Relaxed structures: Zn0.375Cd0.625Se/Hg0.25Zn0.375Cd0.1875Mg0.1875Se on InP(001)

Each layer is strained to the substrate's lattice, and an alloy is one quasirandom cell.

Bulk Hg0.25Zn0.375Cd0.1875Mg0.1875Se, strained in its (001) plane (3 Cd, 4 Hg, 3 Mg, 16 Se and 6 Zn atoms), relaxed in r2SCAN+rVV10:
32
Lattice="8.3226 0 0 0 8.3226 0 0 0 11.9141" pbc="T T T"
Mg 0 4.162 0.625
Cd 4.144 8.312 0.638
Zn 8.311 8.301 0.618
Cd 4.159 4.168 0.654
Se 1.949 0.078 2.118
Se 6.348 8.32 2.083
Se 2.03 4.094 2.183
Se 6.291 4.149 2.152
Mg 2.079 2.078 3.745
Hg 2.064 6.276 3.71
Hg 6.254 6.261 3.737
Hg 6.272 2.047 3.789
Se 4.105 1.944 5.327
Se 0.083 2.237 5.349
Se 8.319 6.127 5.374
Se 4.163 6.339 5.351
Hg 0.003 0.024 6.804
Cd 4.176 4.14 6.816
Zn 8.301 4.184 6.842
Zn 4.186 8.3 6.807
Se 6.141 0.002 8.303
Se 1.963 4.231 8.274
Se 6.353 4.154 8.328
Se 2.215 8.266 8.264
Mg 2.029 2.078 9.647
Zn 6.27 2.06 9.671
Zn 2.052 6.261 9.652
Zn 6.273 6.259 9.66
Se 4.158 6.226 10.942
Se 4.205 2.093 10.971
Se 8.257 2.003 11.122
Se 0.007 6.31 11.072

A superlattice of the two layers (20 Cd, 7 Hg, 5 Mg, 48 Se and 16 Zn atoms), relaxed in r2SCAN:
96
Lattice="8.3226 0 0 0 8.3226 0 0 0 35.9057" pbc="T T T"
Cd 4.149 4.06 0.816
Zn 0.022 0.083 0.875
Cd 4.156 0.067 0.86
Cd 0.015 4.087 0.88
Se 1.975 0.134 2.342
Se 6.361 0.142 2.305
Se 6.226 4.033 2.431
Se 2.102 4.036 2.468
Cd 2.046 6.286 3.819
Cd 6.291 6.289 3.78
Zn 2.046 2.046 3.878
Zn 6.28 2.047 3.855
Se 4.17 1.953 5.156
Se 8.319 2.079 5.278
Se 4.179 6.346 5.323
Se 8.317 6.236 5.44
Zn 0.008 0.032 6.686
Zn 4.178 0.031 6.681
Cd 4.164 4.103 6.695
Zn 8.319 4.123 6.698
Se 2.092 0.015 8.005
Se 6.25 0.016 8.012
Se 1.961 4.159 8.142
Se 6.36 4.159 8.147
Cd 2.041 2.037 9.677
Cd 6.277 2.039 9.679
Cd 2.042 6.299 9.682
Cd 6.278 6.298 9.684
Se 4.16 2.091 11.206
Se 4.16 6.231 11.248
Se 8.319 1.957 11.315
Se 8.32 6.379 11.36
Cd 4.164 0.021 12.815
Zn 8.309 0.034 12.81
Cd 8.313 4.147 12.758
Cd 4.166 4.135 12.85
Se 1.956 0.104 14.26
Se 6.357 0.097 14.283
Se 2.044 4.069 14.393
Se 6.275 4.074 14.414
Zn 2.006 2.044 15.759
Zn 6.303 2.045 15.777
Cd 2.002 6.294 15.792
Cd 6.318 6.292 15.836
Se 4.148 2.016 17.006
Se 0.005 2.027 17.227
Se 4.144 6.267 17.284
Se 0.018 6.304 17.506
Cd 4.129 4.052 18.667
Zn 0.021 0.083 18.751
Cd 4.13 0.076 18.795
Mg 0.027 4.093 18.786
Se 6.359 0.076 20.186
Se 6.253 4.098 20.206
Se 1.95 0.115 20.271
Se 2.066 4.04 20.3
Hg 6.251 6.255 21.721
Hg 2.072 6.249 21.772
Mg 2.072 2.072 21.9
Hg 6.256 2.08 21.933
Se 4.096 1.959 23.446
Se 8.299 6.105 23.407
Se 4.186 6.356 23.392
Se 0.073 2.221 23.464
Cd 4.17 4.183 24.879
Zn 8.301 4.188 24.911
Zn 4.186 8.294 24.878
Hg 8.315 8.293 24.867
Se 1.961 4.221 26.333
Se 2.211 8.256 26.325
Se 6.134 0 26.371
Se 6.348 4.157 26.379
Mg 2.049 2.069 27.702
Zn 6.267 2.069 27.718
Zn 2.056 6.248 27.698
Zn 6.266 6.248 27.705
Se 4.212 2.123 29.036
Se 4.155 6.188 28.984
Se 0.003 6.309 29.085
Se 8.262 2.014 29.151
Mg 8.308 4.183 30.536
Cd 4.149 8.297 30.538
Zn 8.3 8.298 30.528
Cd 4.151 4.177 30.679
Se 1.949 0.047 31.994
Se 6.345 8.27 31.984
Se 1.969 4.12 32.129
Se 6.328 4.209 32.115
Mg 2.029 2.04 33.581
Hg 6.331 2.031 33.616
Hg 2.013 6.304 33.656
Hg 6.317 6.296 33.757
Se 4.1 2.048 35.043
Se 0.097 1.968 35.236
Se 4.14 6.241 35.253
Se 0.03 6.354 35.439
